Relaxed structures from a DFT study of Na on Zn's site next to interstitial H in ZnS (F-43m)

They can include metastable forms, forms that only their symmetry keeps from distorting, and reference structures, such as a clean host or a free molecule. Many lattices were held, and may come from another functional. Learned potentials proposed many of the starting structures, and made any amorphous part.

A supercell with the defect (1 H, 1 Na, 32 S and 31 Zn atoms), relaxed in HSE06:
65
Lattice="0 10.7803 0 -10.7803 0 0 0 0 10.7803" pbc="T T T"
Zn -2.725 2.692 0.003
Zn -8.088 8.055 0.003
Zn -5.321 5.46 0.154
H -8.726 2.054 0.641
S -1.37 4.058 1.339
S -6.722 9.41 1.339
S -1.323 9.457 1.345
S -9.504 1.277 1.418
S -4.049 1.339 1.356
S -9.441 6.732 1.356
S -3.97 6.81 1.392
S -6.661 4.12 1.491
Zn -2.695 0.006 2.689
Zn -5.365 2.708 2.721
Zn -0.036 2.785 2.731
Zn -8.072 5.415 2.721
Zn -2.694 5.391 2.726
Zn -10.774 8.085 2.689
Zn -5.39 8.086 2.726
Zn -7.996 10.744 2.731
S -1.323 1.35 4.018
S -1.345 6.756 4.04
S -4.025 9.435 4.04
S -9.431 9.458 4.018
S -6.722 1.356 4.065
S -9.424 4.058 4.065
S -4.029 4.054 4.076
S -6.726 6.751 4.076
Zn -10.774 0.006 5.39
Zn -8.088 2.692 5.42
Zn -2.663 2.703 5.358
Zn -5.41 5.37 5.427
Zn -0.031 5.391 5.389
Zn -8.077 8.117 5.358
Zn -2.706 8.074 5.401
Zn -5.39 10.75 5.389
S -9.441 1.339 6.744
S -3.971 1.303 6.666
S -1.381 4.054 6.724
S -4.05 6.73 6.746
S -9.477 6.81 6.666
S -6.726 9.4 6.724
S -1.345 9.435 6.72
S -6.752 4.028 6.798
Zn -5.321 2.541 8.016
Zn -8.239 5.46 8.016
Zn -0.026 2.708 8.06
Zn -2.732 5.37 8.105
Zn -5.41 8.048 8.105
Zn -0.031 8.086 8.085
Zn -2.694 10.75 8.085
Zn -8.072 10.754 8.06
S -6.661 1.204 9.356
S -1.37 1.356 9.417
S -4.103 4.028 9.447
S -9.576 4.12 9.356
S -6.752 6.677 9.447
S -1.381 6.751 9.421
S -9.424 9.41 9.417
S -4.029 9.4 9.421
Na -7.161 3.619 9.856
Zn -0.036 10.744 10.691
Zn -0.026 5.415 10.767
Zn -2.663 8.117 10.772
Zn -5.365 10.754 10.767

A supercell with the defect (1 H, 1 Na, 32 S and 31 Zn atoms), relaxed in PBEsol:
65
Lattice="0 10.7803 0 -10.7803 0 0 0 0 10.7803" pbc="T T T"
Zn -2.722 2.691 0.004
Zn -8.089 8.058 0.004
Zn -5.319 5.462 0.141
H -8.742 2.038 0.656
S -1.367 4.06 1.339
S -6.72 9.413 1.339
S -1.33 9.451 1.348
S -9.531 1.249 1.446
S -4.048 1.34 1.355
S -9.44 6.732 1.355
S -3.971 6.809 1.388
S -6.639 4.141 1.512
Zn -2.697 0.005 2.69
Zn -5.358 2.708 2.728
Zn -0.046 2.782 2.741
Zn -8.072 5.423 2.728
Zn -2.694 5.392 2.723
Zn -10.775 8.083 2.69
Zn -5.388 8.087 2.723
Zn -7.999 10.734 2.741
S -1.33 1.347 4.025
S -1.345 6.755 4.04
S -4.025 9.436 4.04
S -9.433 9.451 4.025
S -6.72 1.356 4.063
S -9.424 4.06 4.063
S -4.023 4.056 4.076
S -6.724 6.757 4.076
Zn -10.775 0.005 5.392
Zn -8.089 2.691 5.417
Zn -2.666 2.705 5.361
Zn -5.406 5.374 5.423
Zn -0.028 5.392 5.389
Zn -8.076 8.114 5.361
Zn -2.705 8.075 5.4
Zn -5.388 10.752 5.389
S -9.44 1.34 6.743
S -3.971 1.307 6.666
S -1.381 4.056 6.719
S -4.049 6.732 6.744
S -9.473 6.809 6.666
S -6.724 9.399 6.719
S -1.345 9.436 6.72
S -6.75 4.031 6.787
Zn -5.319 2.554 8.014
Zn -8.226 5.461 8.014
Zn -0.033 2.708 8.053
Zn -2.728 5.374 8.101
Zn -5.406 8.052 8.101
Zn -0.028 8.086 8.083
Zn -8.072 10.747 8.053
Zn -2.694 10.752 8.083
S -6.639 1.184 9.334
S -9.597 4.141 9.334
S -1.368 1.356 9.415
S -4.092 4.031 9.445
S -6.75 6.688 9.445
S -1.381 6.757 9.419
S -9.424 9.413 9.415
S -4.024 9.399 9.419
Na -7.195 3.585 9.89
Zn -0.046 10.734 10.694
Zn -0.033 5.422 10.767
Zn -2.666 8.114 10.771
Zn -5.358 10.747 10.767

A supercell with the defect (1 H, 1 Na, 32 S and 31 Zn atoms), relaxed in RPBE:
65
Lattice="0 10.7803 0 -10.7803 0 0 0 0 10.7803" pbc="T T T"
Zn -2.729 2.691 0.004
Zn -8.089 8.051 0.004
Zn -5.322 5.458 0.178
H -8.697 2.083 0.611
S -1.374 4.059 1.338
S -6.721 9.407 1.338
S -1.315 9.466 1.342
S -9.48 1.3 1.395
S -4.052 1.338 1.357
S -9.442 6.728 1.357
S -3.964 6.816 1.396
S -6.683 4.097 1.486
Zn -2.692 0.007 2.688
Zn -5.367 2.707 2.723
Zn -0.025 2.788 2.72
Zn -8.073 5.413 2.723
Zn -2.693 5.388 2.73
Zn -10.773 8.088 2.688
Zn -5.392 8.087 2.731
Zn -7.993 10.756 2.72
S -1.315 1.353 4.01
S -1.344 6.759 4.039
S -4.021 9.436 4.039
S -9.427 9.466 4.01
S -6.721 1.357 4.069
S -9.423 4.059 4.069
S -4.032 4.055 4.077
S -6.726 6.748 4.077
Zn -10.773 0.007 5.387
Zn -8.089 2.691 5.424
Zn -2.657 2.703 5.352
Zn -5.415 5.365 5.435
Zn -0.035 5.388 5.389
Zn -8.077 8.123 5.352
Zn -2.708 8.072 5.403
Zn -5.392 10.745 5.389
S -9.442 1.338 6.747
S -3.965 1.299 6.66
S -1.382 4.054 6.728
S -4.052 6.728 6.747
S -9.481 6.816 6.66
S -6.726 9.398 6.728
S -1.344 9.436 6.717
S -6.755 4.025 6.806
Zn -5.322 2.517 8.017
Zn -8.263 5.458 8.017
Zn -0.028 2.707 8.062
Zn -2.74 5.365 8.111
Zn -5.416 8.04 8.111
Zn -0.035 8.087 8.087
Zn -2.694 10.745 8.087
Zn -8.073 10.752 8.062
S -6.684 1.209 9.379
S -1.374 1.357 9.416
S -9.571 4.097 9.378
S -1.382 6.748 9.421
S -9.423 9.407 9.416
S -4.032 9.398 9.421
S -4.111 4.025 9.45
S -6.755 6.67 9.45
Na -7.124 3.656 9.82
Zn -0.025 10.756 10.688
Zn -0.028 5.413 10.768
Zn -2.657 8.123 10.772
Zn -5.367 10.752 10.768

A supercell with the defect (1 H, 1 Na, 32 S and 31 Zn atoms), relaxed in r2SCAN:
65
Lattice="0 10.7803 0 -10.7803 0 0 0 0 10.7803" pbc="T T T"
Zn -2.725 2.692 0.004
Zn -8.089 8.055 0.004
Zn -5.32 5.461 0.154
H -8.734 2.048 0.648
S -1.37 4.059 1.34
S -6.721 9.41 1.34
S -1.325 9.455 1.346
S -9.511 1.269 1.426
S -4.048 1.339 1.356
S -9.441 6.732 1.356
S -3.971 6.809 1.391
S -6.656 4.124 1.494
Zn -2.696 0.005 2.69
Zn -5.365 2.709 2.722
Zn -0.041 2.785 2.736
Zn -8.071 5.416 2.722
Zn -2.695 5.39 2.727
Zn -10.775 8.084 2.69
Zn -5.39 8.085 2.727
Zn -7.995 10.739 2.736
S -1.325 1.349 4.02
S -1.344 6.755 4.039
S -4.025 9.436 4.039
S -9.432 9.455 4.02
S -6.721 1.355 4.065
S -9.425 4.059 4.065
S -4.027 4.054 4.076
S -6.727 6.753 4.076
Zn -10.775 0.005 5.391
Zn -8.089 2.692 5.42
Zn -2.664 2.703 5.359
Zn -5.407 5.374 5.427
Zn -0.032 5.39 5.39
Zn -8.078 8.116 5.359
Zn -2.702 8.078 5.397
Zn -5.39 10.748 5.39
S -9.441 1.339 6.743
S -3.971 1.304 6.666
S -1.381 4.054 6.723
S -4.047 6.733 6.742
S -9.476 6.809 6.666
S -6.727 9.399 6.723
S -1.344 9.436 6.72
S -6.751 4.03 6.793
Zn -5.32 2.542 8.015
Zn -8.239 5.46 8.015
Zn -0.027 2.709 8.06
Zn -2.732 5.374 8.102
Zn -5.407 8.049 8.102
Zn -0.032 8.085 8.085
Zn -2.695 10.748 8.085
Zn -8.071 10.753 8.06
S -6.656 1.201 9.352
S -1.37 1.355 9.416
S -4.098 4.03 9.446
S -9.579 4.124 9.352
S -6.751 6.682 9.446
S -1.381 6.753 9.422
S -9.425 9.41 9.416
S -4.027 9.399 9.422
Na -7.149 3.631 9.844
Zn -0.041 10.739 10.69
Zn -0.027 5.415 10.766
Zn -2.664 8.116 10.773
Zn -5.365 10.753 10.766
